Relaxed structures: GaSe

The crystal structure of GaSe was changed from I4/mmm to zinc blende, wurtzite or rocksalt. The composition was held, and the atoms and the lattice relaxed within each structure's symmetry.

GaSe (I4/mmm), unstable to distortion according to a learned potential, relaxed in r2SCAN (our DFT code):
{"group": "I4/mmm", "cell": {"a": 3.938, "c": 10.546}, "sites": [["Ga", "4e", 0, 0, 0.12], ["Se", "4e", 0, 0, 0.3541]]}

GaSe (I4/mmm), unstable to distortion according to a learned potential, relaxed in PBEsol+D3(BJ) (GPAW):
{"group": "I4/mmm", "cell": {"a": 3.835, "c": 10.454}, "sites": [["Ga", "4e", 0, 0, 0.1201], ["Se", "4e", 0, 0, 0.3584]]}

GaSe (I4/mmm), unstable to distortion according to a learned potential, relaxed in r2SCAN-L (VASP):
{"group": "I4/mmm", "cell": {"a": 3.949, "c": 10.573}, "sites": [["Ga", "4e", 0, 0, 0.1201], ["Se", "4e", 0, 0, 0.3543]]}

GaSe (I4/mmm), unstable to distortion according to a learned potential, relaxed in r2SCAN+D3(BJ) (VASP):
{"group": "I4/mmm", "cell": {"a": 3.908, "c": 10.505}, "sites": [["Ga", "4e", 0, 0, 0.1199], ["Se", "4e", 0, 0, 0.3547]]}

GaSe (I4/mmm), unstable to distortion according to a learned potential, relaxed in LDA (CP2K):
{"group": "I4/mmm", "cell": {"a": 3.863, "c": 10.468}, "sites": [["Ga", "4e", 0, 0, 0.1205], ["Se", "4e", 0, 0, 0.3581]]}

GaSe (F-43m), unstable to distortion according to a learned potential, relaxed in r2SCAN (our DFT code):
{"group": "F-43m", "cell": {"a": 6.105}, "sites": [["Ga", "4a", 0, 0, 0], ["Se", "4d", 0.25, 0.25, 0.75]]}

GaSe (F-43m), unstable to distortion according to a learned potential, relaxed in PBEsol (VASP):
{"group": "F-43m", "cell": {"a": 6.064}, "sites": [["Ga", "4a", 0, 0, 0], ["Se", "4d", 0.25, 0.25, 0.75]]}

GaSe (F-43m), unstable to distortion according to a learned potential, relaxed in PBEsol+D3(BJ) (GPAW):
{"group": "F-43m", "cell": {"a": 6.004}, "sites": [["Ga", "4a", 0, 0, 0], ["Se", "4d", 0.25, 0.25, 0.75]]}

GaSe (F-43m), unstable to distortion according to a learned potential, relaxed in r2SCAN-L (VASP):
{"group": "F-43m", "cell": {"a": 6.125}, "sites": [["Ga", "4a", 0, 0, 0], ["Se", "4d", 0.25, 0.25, 0.75]]}

GaSe (F-43m), unstable to distortion according to a learned potential, relaxed in r2SCAN+D3(BJ) (VASP):
{"group": "F-43m", "cell": {"a": 6.07}, "sites": [["Ga", "4a", 0, 0, 0], ["Se", "4d", 0.25, 0.25, 0.75]]}

GaSe (F-43m), unstable to distortion according to a learned potential, relaxed in LDA (CP2K):
{"group": "F-43m", "cell": {"a": 6.005}, "sites": [["Ga", "4a", 0, 0, 0], ["Se", "4d", 0.25, 0.25, 0.75]]}

GaSe (P63/mmc), unstable to distortion according to a learned potential, relaxed in r2SCAN (our DFT code):
{"group": "P6_3/mmc", "cell": {"a": 4.613, "c": 5.359}, "sites": [["Ga", "2d", "1/3", "2/3", 0.75], ["Se", "2c", "1/3", "2/3", 0.25]]}

GaSe (P63/mmc), unstable to distortion according to a learned potential, relaxed in PBEsol (VASP):
{"group": "P6_3/mmc", "cell": {"a": 4.587, "c": 5.329}, "sites": [["Ga", "2d", "1/3", "2/3", 0.75], ["Se", "2c", "1/3", "2/3", 0.25]]}

GaSe (P63/mmc), unstable to distortion according to a learned potential, relaxed in PBEsol+D3(BJ) (GPAW):
{"group": "P6_3/mmc", "cell": {"a": 4.53, "c": 5.292}, "sites": [["Ga", "2d", "1/3", "2/3", 0.75], ["Se", "2c", "1/3", "2/3", 0.25]]}

GaSe (P63/mmc), unstable to distortion according to a learned potential, relaxed in r2SCAN-L (VASP):
{"group": "P6_3/mmc", "cell": {"a": 4.655, "c": 5.385}, "sites": [["Ga", "2d", "1/3", "2/3", 0.75], ["Se", "2c", "1/3", "2/3", 0.25]]}

GaSe (P63/mmc), unstable to distortion according to a learned potential, relaxed in LDA (CP2K):
{"group": "P6_3/mmc", "cell": {"a": 4.545, "c": 5.299}, "sites": [["Ga", "2d", "1/3", "2/3", 0.75], ["Se", "2c", "1/3", "2/3", 0.25]]}

GaSe (Fm-3m), relaxed in PBEsol+D3(BJ) (GPAW):
{"group": "Fm-3m", "cell": {"a": 5.363}, "sites": [["Ga", "4a", 0, 0, 0], ["Se", "4b", 0, 0, 0.5]]}

GaSe (Fm-3m), relaxed in r2SCAN-L (VASP):
{"group": "Fm-3m", "cell": {"a": 5.504}, "sites": [["Ga", "4a", 0, 0, 0], ["Se", "4b", 0, 0, 0.5]]}
